Relaxed structures from a DFT study of the reaction Si-O + CH3OH → Si-OCH3 + H-O of one molecule with one Si-O bond in amorphous SiO2

They can include metastable forms, forms that only their symmetry keeps from distorting, and reference structures, such as a clean host or a free molecule. Many lattices were held, and may come from another functional. Learned potentials proposed many of the starting structures, and made any amorphous part.

A cell of the film with the gas or its products, at a minimum along the reaction's path (1 C, 4 H, 73 O and 36 Si atoms), relaxed in r2SCAN+rVV10:
114
Lattice="11.5768 0.2785 -0.1733 0.2785 11.6497 -0.3982 -0.1733 -0.3982 12.0152" pbc="T T T"
O 3.536 0.131 0.048
H 7.777 2.084 0.042
O 2.836 7.352 -0.006
O 5.138 8.833 0.033
Si 1.233 7.059 0.118
Si 5.185 3.231 0.21
O 0.278 8.375 0.214
Si 11.182 0.445 0.339
H 9.286 2.936 0.317
Si 0.345 3.127 0.723
C 8.418 2.497 0.818
Si 3.81 8.362 0.837
O 2.898 9.714 0.91
O 10.888 10.951 0.913
O 11.555 1.888 0.959
O 4.255 4.294 1.024
O 9.355 8.679 1.058
Si 10.848 9.36 1.111
O 1.841 3.398 1.24
O 5.615 2.091 1.3
O 10.926 4.441 1.258
H 7.892 3.293 1.357
O 1.078 6.363 1.552
O 8.767 1.42 1.677
Si 3.103 3.872 2.106
O 7.074 7.532 2.083
O 9.376 6.287 2.167
O 4.373 7.713 2.22
Si 8.675 7.737 2.215
H 9.125 1.768 2.506
Si 10.435 5.162 2.599
O 11.289 9.183 2.668
Si 5.091 1.86 2.832
O 3.674 2.641 2.985
Si 5.795 7.93 3.016
O 2.711 5.077 3.11
Si 1.46 6.106 3.088
O 4.818 0.326 3.271
O 5.94 9.514 3.27
O 9.741 4.036 3.49
O 0.089 5.457 3.672
O 8.993 8.421 3.668
O 6.191 2.589 3.773
O 1.817 7.447 3.9
Si 10.341 9.265 3.99
Si 5.44 10.849 3.995
O 5.853 7.078 4.396
O 9.906 10.772 4.357
O 9.45 1.767 4.578
Si 9.456 3.366 4.902
O 6.64 11.46 4.865
O 4.263 10.416 5.016
Si 6.434 3.341 5.18
O 11.232 8.588 5.152
O 7.965 3.832 5.316
O 5.468 4.623 5.335
Si 1.245 7.995 5.32
Si 9.57 0.494 5.576
Si 5.597 6.195 5.737
O 2.008 9.351 5.719
O 10.533 3.769 6.059
Si 3.229 10.259 6.242
O 10.918 0.709 6.438
O 6.194 2.251 6.353
O 4.207 6.723 6.377
O 1.523 6.796 6.357
Si 6.71 0.729 6.528
O 8.323 0.579 6.626
O 6.793 6.295 6.839
O 2.457 0.101 6.993
Si 2.838 6.415 7.2
O 2.777 4.858 7.544
O 3.793 9.59 7.619
Si 10.246 3.98 7.664
O 9.017 4.997 7.664
O 5.949 0.214 7.852
Si 10.889 1.169 7.992
O 3.211 2.395 8.06
Si 7.809 5.959 8.064
O 9.936 2.476 8.225
Si 2.356 1.049 8.285
O 10.624 11.514 8.368
O 2.774 7.325 8.538
O 7.121 9.641 8.51
O 0.798 1.355 8.582
O 11.423 4.59 8.601
O 8.46 7.361 8.555
Si 3.239 3.865 8.722
Si 6.757 11.187 8.812
Si 3.576 8.668 8.945
O 4.691 4.3 9.255
O 7.11 5.158 9.287
O 5.037 8.191 9.432
Si 8.089 8.678 9.397
O 2.946 0.302 9.575
Si 9.578 11.215 9.558
O 7.856 0.246 9.679
O 9.381 9.601 9.768
O 2.194 3.953 9.944
O 5.654 11.354 9.971
Si 0.63 4.25 10.198
Si 5.866 4.799 10.24
O 2.795 9.356 10.187
O 7.278 8.199 10.728
Si 4.001 0.456 10.774
Si 5.73 7.742 10.82
O 0.535 5.687 10.959
O 5.519 6.157 11.037
O 4.208 2.022 11.074
O 0.067 3.052 11.147
O 9.903 0.3 11.23
O 6.133 3.673 11.393
O 1.063 10.825 11.459
Si 2.533 10.204 11.56

A cell of the film after the reaction (1 C, 4 H, 73 O and 36 Si atoms), relaxed in r2SCAN+rVV10:
114
Lattice="11.5768 0.2785 -0.1733 0.2785 11.6497 -0.3982 -0.1733 -0.3982 12.0152" pbc="T T T"
O 3.74 11.682 -0.433
O 5.082 8.705 -0.096
Si 5.273 3.082 0.135
Si 1.146 7.041 0.103
O 2.775 7.251 0.059
Si 11.282 0.347 0.32
O 0.265 8.402 0.302
O 11.563 1.877 0.643
Si 0.302 3.139 0.553
O 9.414 6.921 0.743
H 9.384 5.965 0.83
Si 3.787 8.301 0.79
O 2.863 9.647 0.799
O 4.284 4.144 0.885
O 1.801 3.37 1.081
O 10.788 4.297 1.187
H 7.741 4.927 1.183
O 9.357 9.321 1.151
O 11.406 11.081 1.228
O 5.749 2.009 1.279
Si 10.986 9.523 1.25
O 0.93 6.191 1.447
O 7.088 7.684 1.842
Si 8.698 7.94 1.785
Si 3.099 3.756 1.941
H 8.008 3.514 2.233
C 7.88 4.601 2.219
O 4.42 7.769 2.193
Si 10.473 4.604 2.743
Si 5.084 1.721 2.762
O 3.658 2.502 2.802
H 6.986 4.872 2.785
O 8.999 5.285 2.812
O 11.364 9.111 2.771
O 2.688 4.952 2.947
Si 5.886 7.932 2.922
Si 1.381 5.922 2.962
O 4.791 0.178 3.169
O 11.625 5.511 3.428
O 9.112 8.015 3.383
O 6.057 9.467 3.375
O 10.418 3.189 3.501
O 6.131 2.349 3.813
O 1.77 7.251 3.779
Si 10.317 8.904 3.995
Si 5.371 10.78 3.986
O 5.999 6.936 4.207
O 9.762 10.293 4.608
O 9.377 1.27 4.783
Si 9.649 2.859 4.868
O 8.192 3.578 4.943
O 4.114 10.285 4.876
O 6.415 11.5 4.96
Si 6.631 3.179 5.097
O 11.197 8.164 5.128
O 5.712 4.501 5.214
Si 1.233 7.748 5.231
Si 9.767 11.68 5.406
Si 5.733 6.087 5.57
O 1.911 9.155 5.647
O 10.595 3.398 6.081
Si 3.124 10.102 6.139
O 1.633 6.551 6.224
O 4.313 6.589 6.175
O 6.513 2.227 6.411
Si 6.687 0.633 6.635
O 10.811 0.297 6.692
O 6.87 6.238 6.723
O 8.222 0.142 6.82
O 2.362 -0.057 6.935
Si 2.977 6.245 7.04
O 2.988 4.689 7.38
O 8.983 4.8 7.494
O 3.762 9.443 7.492
Si 10.236 3.808 7.62
O 5.893 0.215 7.977
O 3.177 2.253 8.016
Si 7.836 5.815 7.955
Si 10.864 1.022 8.146
Si 2.333 0.901 8.228
O 9.923 2.351 8.299
O 2.856 7.143 8.385
O 7.144 9.517 8.424
O 11.382 4.576 8.478
O 8.492 7.195 8.494
O 0.797 1.246 8.579
Si 3.265 3.736 8.641
Si 3.588 8.518 8.823
Si 6.749 11.034 8.84
O 10.686 11.532 8.773
O 7.106 5.016 9.164
O 4.709 4.079 9.253
O 5.052 8.054 9.318
Si 8.089 8.518 9.313
O 2.989 0.151 9.484
O 9.388 9.404 9.699
O 7.82 0.071 9.813
O 2.164 3.989 9.793
Si 9.521 11.027 9.754
O 5.623 11.079 9.991
Si 0.612 4.339 10.061
O 2.793 9.197 10.068
Si 5.902 4.647 10.166
O 7.26 8.066 10.645
Si 4.016 0.29 10.709
Si 5.711 7.604 10.724
O 0.518 5.784 10.816
O 5.532 6.012 10.945
O 4.316 1.84 11.011
O 0.005 3.179 11.022
O 1.021 10.699 11.232
O 6.226 3.536 11.333
Si 2.495 10.079 11.418
O 9.675 -0.153 11.615

A cell of the film after the gas was taken out (72 O and 36 Si atoms), relaxed in r2SCAN+rVV10:
108
Lattice="11.5768 0.2785 -0.1733 0.2785 11.6497 -0.3982 -0.1733 -0.3982 12.0152" pbc="T T T"
O 2.824 7.318 0.019
O 5.128 8.79 0.019
O 3.512 0.119 0.054
Si 1.216 7.033 0.113
Si 5.285 3.18 0.202
O 0.276 8.365 0.222
Si 11.183 0.413 0.316
Si 0.309 3.099 0.688
Si 3.806 8.336 0.841
O 11.541 1.854 0.936
O 2.893 9.69 0.902
O 10.858 10.947 0.915
O 4.279 4.223 0.955
O 9.357 8.66 1.074
Si 10.846 9.348 1.122
O 1.812 3.387 1.187
O 10.852 4.371 1.225
O 5.765 2.094 1.328
O 1.026 6.316 1.532
Si 3.11 3.823 2.022
O 7.085 7.508 2.095
O 9.397 6.263 2.175
O 4.381 7.706 2.228
Si 8.687 7.704 2.23
Si 10.42 5.096 2.587
O 11.294 9.189 2.678
Si 5.122 1.841 2.82
O 3.675 2.575 2.882
O 2.737 5.036 3.028
Si 5.804 7.908 3.025
Si 1.458 6.032 3.053
O 4.859 0.296 3.24
O 5.958 9.489 3.292
O 9.707 3.997 3.49
O 0.113 5.342 3.642
O 9.011 8.384 3.682
O 6.148 2.574 3.829
O 1.808 7.374 3.869
Si 10.354 9.233 4.009
Si 5.456 10.838 3.992
O 5.857 7.046 4.399
O 9.901 10.725 4.405
O 9.42 1.714 4.62
Si 9.443 3.314 4.896
O 6.65 11.463 4.862
O 4.271 10.43 5.013
O 11.261 8.541 5.149
Si 6.431 3.318 5.228
O 7.963 3.802 5.338
Si 1.27 7.934 5.298
O 5.473 4.606 5.395
Si 9.558 0.452 5.617
O 2.053 9.283 5.691
Si 5.617 6.185 5.757
O 10.538 3.728 6.039
Si 3.238 10.229 6.235
O 1.552 6.733 6.333
O 6.206 2.227 6.404
O 4.233 6.723 6.402
O 10.908 0.658 6.479
Si 6.708 0.697 6.554
O 8.315 0.519 6.679
O 6.827 6.307 6.841
O 2.431 0.057 7.005
Si 2.858 6.389 7.204
Si 10.266 3.961 7.641
O 2.831 4.837 7.566
O 9.047 4.991 7.646
O 3.811 9.568 7.615
O 5.918 0.156 7.852
Si 10.883 1.156 8.02
O 3.212 2.364 8.056
Si 7.84 5.943 8.061
O 9.938 2.47 8.227
Si 2.351 1.021 8.287
O 10.616 11.527 8.438
O 2.753 7.317 8.527
O 7.14 9.585 8.485
O 0.798 1.337 8.596
O 11.454 4.571 8.567
O 8.501 7.329 8.583
Si 3.264 3.825 8.738
Si 6.734 11.117 8.803
Si 3.585 8.641 8.936
O 4.717 4.226 9.294
O 7.128 5.128 9.265
O 5.035 8.129 9.42
Si 8.101 8.648 9.406
O 2.946 0.289 9.584
Si 9.539 11.212 9.592
O 7.808 0.211 9.692
O 9.371 9.593 9.798
O 2.204 3.918 9.95
O 5.619 11.216 9.96
Si 0.636 4.229 10.177
Si 5.91 4.752 10.245
O 2.813 9.335 10.181
O 7.273 8.177 10.728
Si 4.016 0.398 10.772
Si 5.731 7.697 10.813
O 0.538 5.672 10.934
O 5.547 6.11 11.039
O 4.329 1.941 11.073
O 0.042 3.035 11.114
O 9.824 0.296 11.291
O 6.228 3.635 11.397
O 1.042 10.773 11.426
Si 2.527 10.175 11.551
